Relaxed structures from a DFT study of the reaction Si-O + HF → Si-F + H-O of one molecule with one Si-O bond in borosilicate glass with four B to 15 Si (modelled as Si30B8O72)

They can include metastable forms, forms that only their symmetry keeps from distorting, and reference structures, such as a clean host or a free molecule. Many lattices were held, and may come from another functional. Learned potentials proposed many of the starting structures, and made any amorphous part.

A cell of the film with the gas or its products, at a minimum along the reaction's path (8 B, 1 F, 1 H, 72 O and 30 Si atoms), relaxed in r2SCAN+rVV10:
112
Lattice="11.5515 0.1572 -0.0974 0.1577 11.8172 0.1142 -0.0971 0.1138 11.9483" pbc="T T T"
O 3.462 4.362 0.237
B 3.509 5.728 0.215
Si 1.081 6.854 0.324
B 1.712 10.386 0.324
Si 0.195 3.91 0.357
O 7.545 10.128 0.396
Si 8.851 11.067 0.455
O 0.41 10.698 0.558
O 6.894 4.665 0.66
O 8.292 0.726 0.896
O 2.562 6.471 0.877
O 5.085 9.524 1.025
O 2.412 9.586 1.191
O 0.204 7.555 1.495
O 9.902 10.409 1.502
B 11.239 10.666 1.604
Si 3.808 9.932 1.905
O 0.323 3.84 1.97
O 3.803 11.553 2.101
Si 6.79 4.204 2.204
O 6.105 0.616 2.331
Si 7.622 1.194 2.301
O 7.554 2.795 2.411
O 5.234 4.147 2.64
O 9.772 6.714 2.867
Si 11.294 7.269 2.899
O 0.29 10.627 2.917
Si 4.634 0.541 2.971
O 7.536 5.324 3.068
O 3.989 1.949 3.335
O 2.636 4.151 3.272
Si 1.043 4.364 3.333
O 3.949 9.241 3.368
O 8.526 0.568 3.469
O 0.745 5.951 3.506
Si 4.088 3.539 3.604
Si 8.871 5.768 3.822
O 11.358 8.49 3.945
O 9.746 4.469 4.229
Si 11.322 10.082 4.194
O 4.895 11.44 4.45
O 9.841 10.571 4.582
O 0.425 3.627 4.653
B 9.123 11.736 4.69
Si 4.388 9.909 4.782
H 5.665 0.659 5.117
F 6.264 1.412 5.133
O 4.465 3.821 5.135
B 10.75 4.105 5.091
O 8.423 6.556 5.154
O 5.616 9.125 5.457
O 0.784 10.356 5.457
O 8.699 0.422 5.812
O 3.106 9.994 5.753
B 2.003 10.816 5.82
O 1.962 0.286 6.154
O 6.227 5.435 6.212
O 10.538 4.075 6.435
Si 5.15 4.284 6.516
Si 7.578 6.268 6.507
Si 6.413 9.083 6.876
O 7.522 10.242 6.943
O 4.412 0.804 7.057
O 7.185 7.701 7.098
Si 2.816 0.978 7.34
O 5.883 3.057 7.258
Si 8.265 11.629 7.294
O 2.485 2.556 7.433
O 3.953 4.786 7.492
O 8.521 5.453 7.533
Si 10.063 4.997 7.681
O 7.005 0.777 7.842
Si 5.628 1.58 7.832
O 1.363 4.898 7.801
O 10.983 6.351 7.779
O 5.273 9.23 8.01
Si 2.67 4.016 8.109
B 0.782 6.102 8.069
O 9.46 11.493 8.365
O 1.526 7.154 8.506
O 2.395 0.239 8.717
O 1.161 9.749 9.04
O 10.252 4.18 9.059
O 5.09 1.688 9.343
O 5.435 6.989 9.412
Si 4.938 8.544 9.43
Si 9.864 0.326 9.619
Si 1.778 8.341 9.558
O -0.076 0.19 9.671
O 2.828 3.872 9.706
O 3.36 8.592 9.713
Si 1.475 11.216 9.681
O 9.382 1.844 9.824
Si 9.491 3.388 10.242
O 5.591 4.804 10.281
O 8.004 3.963 10.389
B 5.129 6.079 10.373
O 5.789 9.357 10.522
Si 5.035 1.482 10.929
O 9.416 11.276 10.946
O 1.104 7.947 10.989
O 2.187 10.956 11.123
Si 2.755 3.325 11.22
Si 6.635 3.995 11.209
O 3.567 1.95 11.428
O 4.34 6.512 11.422
O 5.491 11.792 11.478
O 6.123 2.5 11.566
O 1.222 3.069 11.636
O 10.241 3.616 11.665
O 0.281 5.569 11.812
Si 5.924 10.274 11.825

A cell of the film with the gas or its products, at a minimum along the reaction's path (8 B, 1 F, 1 H, 72 O and 30 Si atoms), relaxed in r2SCAN+rVV10:
112
Lattice="11.5515 0.1572 -0.0974 0.1577 11.8172 0.1142 -0.0971 0.1138 11.9483" pbc="T T T"
O 3.485 4.33 0.232
B 3.487 5.694 0.187
Si 1.08 6.825 0.32
O 7.546 10.065 0.347
B 1.735 10.451 0.321
Si 0.182 3.902 0.38
Si 8.842 11.013 0.351
O 0.408 10.698 0.511
O 6.771 4.719 0.638
O 8.295 0.678 0.777
O 2.551 6.42 0.884
O 5.103 9.552 1.104
O 2.45 9.724 1.232
O 9.895 10.372 1.407
O 0.199 7.516 1.495
B 11.221 10.66 1.542
O 0.289 3.889 1.995
Si 3.842 10.011 1.989
Si 7.713 1.231 2.189
O 7.701 2.834 2.185
Si 6.8 4.18 2.165
O 3.915 11.616 2.234
O 6.199 0.707 2.379
O 5.275 4.022 2.672
O 9.791 6.632 2.891
Si 11.29 7.243 2.905
O 0.243 10.65 2.864
Si 4.786 0.542 3.134
O 7.54 5.284 3.056
O 2.644 4.07 3.229
O 8.704 0.62 3.325
Si 1.066 4.372 3.344
O 3.942 9.272 3.433
O 0.789 5.968 3.537
O 4.075 1.899 3.583
Si 4.102 3.507 3.66
Si 8.866 5.701 3.84
O 11.26 8.512 3.896
Si 11.355 10.098 4.158
O 9.731 4.4 4.267
O 5.164 11.36 4.507
B 9.142 11.799 4.6
O 0.445 3.642 4.667
O 9.952 10.712 4.698
F 6.795 2.269 4.788
Si 4.496 9.91 4.83
B 10.763 4.073 5.111
H 7.439 1.67 5.186
O 4.379 3.96 5.168
O 8.401 6.488 5.169
O 0.936 10.228 5.342
O 5.652 9 5.49
O 8.412 0.493 5.646
O 3.24 10.097 5.831
B 2.07 10.814 5.788
O 1.868 0.296 6.11
O 6.187 5.448 6.294
O 10.562 4.018 6.46
Si 7.578 6.218 6.54
Si 5.095 4.306 6.561
Si 6.471 9.025 6.892
O 7.606 10.173 6.914
O 4.31 0.834 7.01
O 7.257 7.659 7.161
Si 8.192 11.63 7.215
Si 2.72 0.998 7.295
O 5.805 3.03 7.251
O 2.388 2.575 7.408
O 8.502 5.346 7.535
O 3.912 4.777 7.571
O 6.888 0.73 7.731
Si 10.054 4.938 7.696
Si 5.521 1.554 7.811
O 10.922 6.327 7.783
O 1.32 4.91 7.863
O 5.358 9.262 8.035
Si 2.611 4.002 8.141
B 0.721 6.111 8.089
O 9.453 11.646 8.216
O 1.439 7.19 8.492
O 2.32 0.247 8.671
O 10.252 4.135 9.081
O 1.08 9.763 9.08
O 5.047 1.613 9.341
O 5.392 6.993 9.363
Si 4.911 8.552 9.41
Si 1.738 8.357 9.549
Si 9.815 0.352 9.553
O 11.426 0.385 9.551
O 3.322 8.625 9.61
O 2.765 3.793 9.73
Si 1.425 11.241 9.675
O 9.296 1.841 9.86
O 5.564 4.805 10.221
Si 9.463 3.385 10.275
B 5.075 6.071 10.307
O 8 4.016 10.432
O 5.695 9.322 10.573
O 9.358 11.208 10.809
Si 5.026 1.46 10.936
O 1.132 7.937 11.003
O 2.185 11.009 11.102
Si 6.593 4.025 11.192
Si 2.74 3.279 11.255
O 4.252 6.494 11.333
O 3.56 1.91 11.455
O 6.109 2.514 11.519
O 5.513 11.784 11.509
O 1.219 3.035 11.717
O 10.235 3.592 11.688
O 0.278 5.547 11.785
Si 5.902 10.253 11.852

A cell of the film after the reaction (8 B, 1 F, 1 H, 72 O and 30 Si atoms), relaxed in r2SCAN+rVV10:
112
Lattice="11.5515 0.1572 -0.0974 0.1577 11.8172 0.1142 -0.0971 0.1138 11.9483" pbc="T T T"
O 3.462 4.337 0.218
B 3.497 5.702 0.202
Si 1.082 6.84 0.313
Si 0.18 3.917 0.355
O 7.584 10.177 0.366
B 1.78 10.539 0.397
Si 8.899 11.098 0.402
O 6.872 4.671 0.615
O 0.462 10.824 0.602
O 8.377 0.769 0.832
O 2.554 6.441 0.875
O 5.138 9.632 1.117
O 2.51 9.864 1.328
O 0.205 7.555 1.476
O 9.941 10.437 1.46
B 11.261 10.752 1.62
O 0.288 3.903 1.968
Si 3.927 10.107 2.059
Si 6.783 4.218 2.165
O 6.248 0.503 2.332
Si 7.705 1.209 2.253
O 7.544 2.806 2.327
O 4.057 11.634 2.484
O 5.235 4.211 2.622
O 9.75 6.716 2.837
Si 11.261 7.296 2.876
O 7.552 5.314 3.04
O 0.257 10.71 2.958
O 2.629 4.262 3.219
Si 4.936 0.75 3.307
O 3.923 2.033 3.255
Si 1.038 4.423 3.317
O 8.711 0.687 3.405
O 4.002 9.234 3.449
O 0.711 6.001 3.531
Si 4.062 3.602 3.559
Si 8.869 5.77 3.811
O 11.268 8.539 3.893
Si 11.275 10.117 4.199
O 9.757 4.492 4.254
F 5.911 1.508 4.48
O 0.447 3.647 4.628
O 9.827 10.648 4.657
B 9.106 11.818 4.662
O 4.833 11.397 4.786
Si 4.346 9.773 4.916
O 4.397 3.912 5.104
B 10.779 4.106 5.085
O 8.404 6.565 5.139
O 0.76 10.278 5.481
O 5.597 9.01 5.559
O 8.481 0.477 5.739
H 4.871 11.88 5.673
O 3.055 9.86 5.875
B 1.968 10.72 5.868
O 1.956 0.21 6.147
O 6.262 5.379 6.216
O 10.593 4.028 6.435
Si 5.171 4.232 6.469
Si 7.604 6.222 6.506
Si 6.465 9.018 6.942
O 7.603 10.152 6.924
O 4.389 0.745 6.98
O 5.921 2.926 7.067
O 7.205 7.624 7.168
Si 2.78 0.942 7.327
Si 8.241 11.595 7.252
O 2.482 2.52 7.409
O 8.571 5.399 7.5
O 4.047 4.67 7.556
O 1.446 4.919 7.725
Si 10.114 4.963 7.668
Si 5.609 1.53 7.784
O 11.029 6.32 7.758
O 6.925 0.642 7.851
B 0.831 6.097 8.04
Si 2.693 3.978 8.101
O 5.371 9.272 8.1
O 9.488 11.555 8.272
O 1.548 7.154 8.509
O 2.416 0.211 8.712
O 10.294 4.169 9.06
O 1.157 9.75 9.064
O 5.022 1.718 9.265
O 5.422 6.982 9.4
Si 4.959 8.544 9.482
O -0.06 0.214 9.626
Si 9.877 0.343 9.561
Si 1.794 8.342 9.563
O 2.752 3.835 9.702
O 3.372 8.622 9.695
Si 1.482 11.217 9.697
O 9.374 1.85 9.795
Si 9.495 3.391 10.229
O 5.573 4.788 10.242
B 5.108 6.061 10.347
O 8.009 3.98 10.352
O 5.78 9.281 10.636
Si 5.021 1.479 10.867
O 9.445 11.265 10.875
O 1.134 7.949 10.996
O 2.209 11.003 11.135
Si 2.731 3.298 11.223
Si 6.632 3.994 11.167
O 3.557 1.927 11.391
O 4.31 6.49 11.39
O 5.497 11.783 11.374
O 6.129 2.487 11.479
O 1.209 3.047 11.677
O 10.228 3.615 11.66
O 0.278 5.565 11.774
Si 5.944 10.302 11.86

A cell of the film with the gas or its products, at a minimum along the reaction's path (8 B, 1 F, 1 H, 72 O and 30 Si atoms), relaxed in r2SCAN+rVV10:
112
Lattice="11.3768 0.2237 0.1267 0.2234 11.6565 -0.1698 0.1243 -0.1699 11.7415" pbc="T T T"
O 10.641 2.815 0.146
Si 6.493 5.693 0.448
Si 9.319 6.74 0.408
O 10.172 5.376 0.48
O 5.561 2.41 0.626
Si 11.288 4.226 0.633
O 3.483 4.091 0.83
O 10.601 10.871 0.811
O 7.822 6.432 0.947
Si 6.37 1.109 1.18
O 9.941 7.86 1.379
Si 4.838 3.576 1.52
O 7.842 1.553 1.663
O 5.855 4.823 1.657
O 0.409 3.798 2.04
O 5.545 0.506 2.449
Si 10.89 11.078 2.384
O 1.023 11.377 2.435
O 2.88 0.792 2.51
B 2.334 11.39 2.764
O 4.468 2.866 2.925
Si 9.766 8.38 2.89
O 9.531 3.099 3.021
Si 8.641 1.753 3.056
O 8.225 8.853 3.143
O 10.722 9.652 3.123
O 9.611 0.466 3.22
Si 4.305 1.257 3.154
Si 11.003 3.569 3.507
O 2.97 10.429 3.521
O 10.124 7.191 3.915
O 0.339 2.131 4.178
O 6.78 6.916 4.219
O 7.583 1.971 4.282
O 6.811 4.262 4.439
Si 7.333 8.434 4.417
O 10.916 4.794 4.539
O 6.125 9.475 4.656
O 4.304 1.034 4.753
B 2.702 9.997 4.793
B 7.036 3.021 4.979
Si 10.142 6.094 5.09
Si 7.087 5.671 5.214
O 1.429 9.75 5.191
B 3.313 1.617 5.49
O 2.128 0.954 5.649
Si 0.583 1.481 5.636
O 8.668 5.633 5.575
O 8.278 8.387 5.743
O 3.703 9.787 5.69
O 3.452 2.894 5.958
Si 5.263 9.698 6.017
O 11.074 0.38 6.053
O 6.695 2.858 6.296
Si 0.389 10.329 6.266
O 10.951 6.664 6.361
O 10.554 9.514 6.445
O 6.202 5.891 6.562
O 0.321 2.595 6.769
O 5.761 11.031 6.797
Si 9.056 9.177 6.908
O 5.542 8.43 7.001
O 3.644 6.66 7.056
O 8.351 10.607 7.1
B 3.83 3.167 7.235
O 9.096 2.82 7.3
B 2.98 5.523 7.411
Si 5.232 6.892 7.391
Si 7.525 2.606 7.648
O 1.641 5.477 7.554
O 3.738 4.421 7.714
Si 11.482 6.145 7.797
O 1.012 10.46 7.75
Si 7.051 11.261 7.759
Si 10.531 3.24 7.93
O 4.278 2.138 8.025
O 7.175 1.142 8.2
O 10.616 4.83 8.216
O 9.008 8.308 8.272
O 7.096 3.65 8.812
O 2.299 0.688 8.926
O 11.316 7.319 8.9
O 5.405 6.684 8.994
Si 1.875 10.894 9.027
O 6.761 10.545 9.177
O 10.745 2.431 9.305
O 3.077 9.845 9.276
Si 3.603 1.534 9.362
Si 10.021 8.088 9.529
O 4.668 0.597 10.11
B 7.505 3.662 10.117
B 3.839 9.194 10.184
O 10.319 9.535 10.175
O 3.125 2.725 10.31
O 3.52 5.336 10.368
Si 4.542 6.584 10.361
O 3.536 7.874 10.44
O 0.973 10.93 10.367
Si 5.825 11.021 10.392
Si 9.899 2.08 10.641
O 8.454 2.794 10.582
O 9.348 7.123 10.635
O 9.694 0.483 10.726
O 4.899 9.758 10.825
O 6.926 4.562 10.937
H 1.944 7.702 10.965
Si 10.824 10.85 10.957
Si 2.884 4.068 11.141
O 1.303 4.269 11.349
F 1.094 7.77 11.389
O 5.516 6.583 11.644
O 6.777 11.472 11.608

A cell of the film with the gas or its products, at a minimum along the reaction's path (8 B, 1 F, 1 H, 72 O and 30 Si atoms), relaxed in r2SCAN+rVV10:
112
Lattice="11.3768 0.2237 0.1267 0.2234 11.6565 -0.1698 0.1243 -0.1699 11.7415" pbc="T T T"
O 5.328 6.863 -0.03
O 10.778 2.974 0.182
Si 6.451 5.784 0.426
Si 9.351 6.815 0.489
O 5.694 2.414 0.626
O 10.226 5.483 0.635
Si 11.38 4.369 0.745
O 3.573 4.031 0.815
O 7.817 6.495 0.875
O 10.54 11.041 0.906
Si 6.438 1.073 1.175
Si 4.936 3.56 1.512
O 9.931 7.934 1.487
O 5.912 4.847 1.638
O 7.901 1.499 1.708
O 0.465 3.884 2.149
O 5.606 0.464 2.431
O 2.949 0.767 2.508
Si 10.913 11.161 2.468
O 1.054 11.454 2.457
B 2.373 11.389 2.765
O 4.572 2.836 2.918
Si 9.83 8.447 3.008
Si 4.382 1.224 3.138
Si 8.665 1.774 3.109
O 9.566 3.118 3.05
O 10.813 9.708 3.162
O 8.312 8.942 3.308
O 9.642 0.51 3.359
O 2.958 10.373 3.488
Si 11.026 3.602 3.572
O 10.198 7.256 4.029
O 0.38 2.16 4.209
O 7.588 1.996 4.31
O 6.898 6.915 4.262
Si 7.366 8.45 4.511
O 6.915 4.293 4.559
O 10.917 4.803 4.627
O 6.099 9.427 4.648
O 4.395 0.944 4.725
B 2.727 9.949 4.771
B 7.07 3.026 5.051
Si 10.227 6.143 5.194
O 1.49 9.557 5.185
Si 7.184 5.71 5.313
O 2.183 0.811 5.522
B 3.38 1.468 5.469
Si 0.64 1.333 5.561
O 8.754 5.721 5.712
O 3.728 9.882 5.688
O 11.129 0.216 5.819
O 8.188 8.434 5.923
O 3.523 2.699 6.019
Si 5.277 9.714 6.017
Si 0.417 10.223 6.176
O 10.526 9.48 6.346
O 6.7 2.802 6.355
O 11.115 6.682 6.434
O 6.277 5.954 6.632
O 5.88 11.033 6.738
O 1.871 5.005 6.821
O 0.392 2.23 6.859
O 3.686 6.547 7.037
O 5.464 8.457 7.027
Si 9.102 9.188 7.009
B 3.164 5.288 7.142
O 9.126 2.63 7.269
B 3.928 3.003 7.276
Si 0.472 5.55 7.44
Si 5.239 6.908 7.434
O 8.426 10.597 7.383
O 3.991 4.309 7.632
Si 7.557 2.549 7.692
O 0.986 10.457 7.669
Si 10.573 3.03 7.888
O 10.776 4.617 7.927
Si 7.034 11.248 7.856
O 4.237 2.003 8.152
O 7.137 1.133 8.325
O 9.274 8.309 8.363
O 7.222 3.664 8.81
O 0.782 6.215 8.864
O 2.14 0.675 9.019
O 5.423 6.754 9.033
H 1.336 6.988 9.018
Si 1.615 10.921 9.076
O 6.517 10.532 9.201
O 10.691 2.407 9.362
Si 3.451 1.498 9.471
O 2.736 9.89 9.584
F 11.502 8.668 9.726
Si 9.916 8.5 9.826
B 7.532 3.881 10.118
O 0.471 11.059 10.204
O 4.476 0.596 10.317
O 2.937 2.755 10.312
O 3.626 5.292 10.349
B 3.634 9.185 10.309
Si 4.523 6.63 10.38
O 3.443 7.839 10.394
O 9.515 9.915 10.494
Si 5.663 11.001 10.48
O 8.601 3.31 10.742
O 9.535 7.229 10.722
Si 9.888 2.345 10.759
O 6.745 4.729 10.82
O 4.727 9.752 10.921
O 9.384 0.838 11.009
Si 10.425 11.126 11.082
Si 2.918 4.106 11.17
O 1.393 4.482 11.511
O 6.745 11.434 11.602

A cell of the film after the reaction (8 B, 1 F, 1 H, 72 O and 30 Si atoms), relaxed in r2SCAN+rVV10:
112
Lattice="11.3768 0.2237 0.1267 0.2234 11.6565 -0.1698 0.1243 -0.1699 11.7415" pbc="T T T"
O 10.753 2.983 0.199
Si 6.393 5.771 0.484
Si 9.24 6.792 0.528
O 10.182 5.5 0.601
O 5.684 2.436 0.669
Si 11.344 4.393 0.738
O 3.458 3.909 0.839
O 10.512 11.035 0.903
O 7.758 6.419 1.036
Si 6.435 1.091 1.192
Si 4.849 3.537 1.542
O 9.869 7.946 1.455
O 7.909 1.498 1.71
O 5.746 4.876 1.671
O 0.446 3.916 2.138
O 5.616 0.461 2.446
O 1.053 11.424 2.441
O 2.952 0.729 2.493
Si 10.909 11.146 2.46
B 2.371 11.36 2.76
O 4.527 2.807 2.953
O 9.581 3.103 3.049
Si 9.811 8.44 2.989
Si 8.673 1.765 3.114
O 10.811 9.687 3.142
Si 4.371 1.19 3.15
O 8.306 8.947 3.322
O 9.646 0.495 3.365
O 2.956 10.361 3.503
Si 11.04 3.592 3.567
O 10.194 7.226 3.974
O 0.403 2.144 4.191
O 7.603 1.996 4.319
O 6.899 6.912 4.276
Si 7.358 8.45 4.522
O 6.945 4.3 4.557
O 10.929 4.782 4.632
O 6.087 9.423 4.649
O 4.381 0.889 4.731
B 2.723 9.947 4.788
B 7.095 3.036 5.057
Si 10.249 6.14 5.164
O 1.478 9.572 5.189
Si 7.214 5.712 5.324
B 3.399 1.455 5.49
O 2.185 0.833 5.573
Si 0.644 1.36 5.579
O 8.786 5.73 5.708
O 3.722 9.882 5.71
O 11.136 0.244 5.874
O 8.181 8.434 5.934
O 3.598 2.683 6.023
Si 5.276 9.715 6.024
Si 0.407 10.225 6.187
O 10.505 9.493 6.33
O 6.731 2.826 6.363
O 11.154 6.705 6.375
O 1.929 4.964 6.606
O 6.354 5.956 6.672
O 5.899 11.04 6.724
O 0.37 2.313 6.83
O 3.764 6.494 6.841
B 3.201 5.265 7.015
O 5.476 8.456 7.032
Si 9.1 9.178 7.02
B 3.932 2.998 7.298
Si 0.624 5.611 7.33
O 9.136 2.822 7.355
Si 5.246 6.894 7.401
O 8.422 10.569 7.437
Si 7.565 2.607 7.719
O 3.961 4.305 7.65
O 0.966 10.392 7.693
Si 10.623 3.151 7.923
Si 7.038 11.272 7.854
O 10.939 4.727 8.014
O 4.216 1.994 8.182
O 7.203 1.149 8.292
O 9.299 8.28 8.365
O 1.321 6.418 8.518
O 7.117 3.665 8.856
O 2.11 0.647 9.019
O 5.336 6.739 9.008
Si 1.626 10.871 9.078
H 0.927 7.028 9.151
O 6.471 10.6 9.2
O 10.751 2.466 9.372
Si 3.399 1.5 9.486
O 2.771 9.866 9.568
Si 9.777 8.444 9.888
F 11.386 8.376 9.974
B 7.493 3.862 10.151
O 0.484 10.946 10.215
O 2.836 2.768 10.278
B 3.645 9.179 10.341
O 4.416 0.628 10.375
O 3.652 5.268 10.438
Si 4.503 6.63 10.396
O 3.441 7.845 10.484
O 9.486 9.905 10.489
Si 5.632 11.042 10.496
Si 9.906 2.349 10.741
O 8.598 3.28 10.697
O 9.247 7.203 10.754
O 6.745 4.692 10.909
O 4.732 9.771 10.943
O 9.43 0.827 10.959
Si 10.426 11.1 11.074
Si 2.865 4.09 11.181
O 1.342 4.522 11.488
O 6.736 11.473 11.598
O 5.488 6.727 11.689

A cell of the film with the gas or its products, at a minimum along the reaction's path (8 B, 1 F, 1 H, 72 O and 30 Si atoms), relaxed in r2SCAN+rVV10:
112
Lattice="11.3768 0.2237 0.1267 0.2234 11.6565 -0.1698 0.1243 -0.1699 11.7415" pbc="T T T"
O 10.688 2.846 0.157
O 10.155 5.387 0.533
Si 6.518 5.742 0.456
Si 9.331 6.77 0.475
O 5.569 2.474 0.634
Si 11.31 4.27 0.642
O 3.47 4.106 0.806
O 10.711 10.844 0.78
O 7.825 6.499 0.998
Si 6.402 1.192 1.187
Si 4.827 3.633 1.516
O 10.008 7.857 1.456
O 7.882 1.677 1.617
O 5.842 4.882 1.654
O 0.47 3.848 2.038
Si 10.972 11.129 2.345
O 1.115 11.384 2.415
O 5.644 0.614 2.508
O 2.965 0.805 2.51
B 2.419 11.405 2.772
O 4.471 2.935 2.933
Si 9.802 8.447 2.948
Si 8.736 1.865 2.971
O 9.56 3.245 3.004
O 9.733 0.606 3.084
O 10.735 9.744 3.134
Si 4.358 1.321 3.176
O 8.253 8.887 3.164
Si 11.05 3.66 3.508
O 3.042 10.461 3.556
O 10.192 7.318 4.03
O 0.332 2.188 4.168
O 6.903 6.924 4.234
O 7.703 1.987 4.268
Si 7.344 8.484 4.433
O 6.983 4.284 4.493
O 10.988 4.889 4.531
O 6.024 9.392 4.602
O 4.349 1.102 4.775
B 2.743 10.044 4.827
H 7.689 0.481 4.859
F 8.134 11.233 4.904
B 7.153 3.039 5.009
Si 10.241 6.174 5.157
O 1.458 9.769 5.178
Si 7.201 5.715 5.262
B 3.332 1.657 5.499
O 2.142 0.994 5.594
Si 0.593 1.507 5.609
O 8.773 5.717 5.67
O 8.215 8.524 5.81
O 3.717 9.888 5.766
O 11.093 0.398 6.006
O 3.459 2.916 6.01
Si 5.289 9.703 6.016
Si 0.397 10.348 6.235
O 6.774 2.801 6.298
O 11.089 6.685 6.428
O 10.557 9.539 6.417
O 6.259 5.911 6.569
O 5.915 11.007 6.747
O 0.334 2.604 6.759
O 5.548 8.443 7.013
Si 9.09 9.196 6.977
O 3.681 6.658 7.058
B 3.894 3.18 7.27
O 9.123 2.811 7.363
Si 5.27 6.902 7.397
B 3.053 5.515 7.453
O 8.476 10.579 7.487
O 1.721 5.423 7.645
Si 7.548 2.593 7.699
O 3.852 4.437 7.741
O 1.022 10.489 7.719
Si 11.572 6.128 7.869
Si 7.075 11.246 7.855
Si 10.573 3.237 7.954
O 4.34 2.15 8.058
O 10.662 4.826 8.242
O 7.172 1.144 8.265
O 9.121 8.193 8.256
O 7.107 3.667 8.836
O 2.32 0.721 8.866
O 5.457 6.678 8.991
O 11.409 7.271 9.009
Si 1.921 10.917 8.976
O 3.136 9.89 9.224
O 6.579 10.57 9.233
O 10.823 2.422 9.32
Si 3.584 1.589 9.374
Si 10.086 8.059 9.552
B 7.556 3.692 10.13
O 4.604 0.706 10.234
O 3.026 2.802 10.249
B 3.825 9.244 10.208
O 10.401 9.524 10.163
Si 4.566 6.637 10.348
O 1.026 10.95 10.326
O 3.555 5.378 10.364
O 3.594 7.923 10.396
Si 5.726 11.094 10.483
Si 9.957 2.095 10.648
O 8.517 2.812 10.556
O 9.74 0.497 10.748
O 9.397 7.161 10.703
Si 10.887 10.862 10.927
O 7.029 4.599 10.976
O 4.769 9.882 10.974
Si 2.872 4.134 11.119
O 1.295 4.378 11.352
O 5.553 6.621 11.625
O 6.766 11.534 11.639

A cell of the film after the reaction (8 B, 1 F, 1 H, 72 O and 30 Si atoms), relaxed in r2SCAN+rVV10:
112
Lattice="11.3768 0.2237 0.1267 0.2234 11.6565 -0.1698 0.1243 -0.1699 11.7415" pbc="T T T"
O 6.68 11.649 -0.061
O 5.33 6.735 0.014
O 10.759 2.825 0.1
O 10.11 5.353 0.351
Si 9.286 6.742 0.385
Si 6.448 5.696 0.539
O 3.728 3.908 0.627
O 10.879 10.401 0.56
Si 11.252 4.256 0.68
O 5.964 2.425 0.885
O 7.796 6.468 0.947
Si 6.571 0.999 1.351
O 9.967 7.764 1.42
Si 4.967 3.514 1.567
O 8.107 1.093 1.823
O 5.84 4.86 1.791
O 1.581 10.575 1.946
O 0.119 3.829 2.138
Si 11.361 10.722 2.057
O 3.017 0.548 2.462
O 5.649 0.439 2.564
B 2.682 10.997 2.606
O 10.53 0.493 2.668
O 4.339 2.782 2.864
Si 9.769 8.351 2.905
Si 9.14 1.206 3.043
O 8.249 8.915 3.137
O 10.806 9.576 3.051
Si 4.35 1.183 3.164
O 9.481 2.741 3.404
O 3.28 10.241 3.585
Si 10.903 3.493 3.651
O 10.084 7.183 3.968
O 0.523 2.21 4.237
F 8.559 0.412 4.302
O 6.758 2.286 4.281
O 6.678 7.126 4.301
Si 7.32 8.61 4.425
O 6.399 4.567 4.621
H 6.804 1.425 4.72
O 10.718 4.722 4.658
O 6.128 9.663 4.701
O 4.327 0.996 4.767
B 2.83 9.976 4.845
B 6.593 3.328 5.135
Si 10.035 6.091 5.15
O 1.503 9.764 5.082
Si 6.947 5.91 5.335
B 3.39 1.598 5.55
O 8.531 5.732 5.6
O 2.21 0.944 5.739
Si 0.681 1.482 5.668
O 8.286 8.566 5.726
O 3.721 9.92 5.874
O 11.137 0.383 5.965
O 3.585 2.863 6.024
Si 5.31 9.878 6.097
Si 0.461 10.335 6.175
O 10.887 6.629 6.407
O 10.595 9.559 6.427
O 6.621 3.161 6.497
O 6.215 6.169 6.749
O 0.389 2.534 6.849
O 5.878 11.237 6.779
Si 9.098 9.244 6.927
O 5.58 8.659 7.14
O 9.143 2.935 7.163
O 3.641 6.857 7.175
B 3.948 3.266 7.272
O 8.423 10.649 7.307
B 3.039 5.647 7.393
O 1.694 5.514 7.455
O 3.851 4.568 7.612
Si 5.212 7.137 7.554
O 1.153 10.472 7.62
Si 7.615 2.772 7.69
Si 11.528 6.111 7.798
Si 7.11 11.403 7.829
Si 10.549 3.215 7.927
O 7.302 1.279 8.193
O 4.411 2.332 8.169
O 9.04 8.224 8.187
O 10.733 4.779 8.285
O 2.483 0.67 8.792
O 7.38 3.753 8.948
O 11.354 7.255 8.932
Si 2.012 10.899 8.895
O 5.356 6.894 9.147
O 3.157 9.812 9.214
O 6.637 10.761 9.224
O 10.575 2.336 9.272
Si 3.604 1.659 9.395
Si 10.043 8.068 9.452
O 10.416 9.574 9.887
O 2.826 2.83 10.17
O 1.048 11.008 10.189
O 4.642 0.857 10.337
B 7.589 3.653 10.292
B 3.819 9.272 10.277
O 3.47 5.415 10.393
Si 4.462 6.694 10.491
Si 5.758 11.194 10.496
Si 9.905 2.035 10.71
O 9.354 7.238 10.654
O 3.522 7.998 10.658
O 8.45 2.732 10.832
Si 10.947 10.787 10.799
O 9.762 0.435 10.883
O 4.802 9.96 10.931
Si 2.886 4.106 11.145
O 6.898 4.517 11.068
O 1.378 4.382 11.64
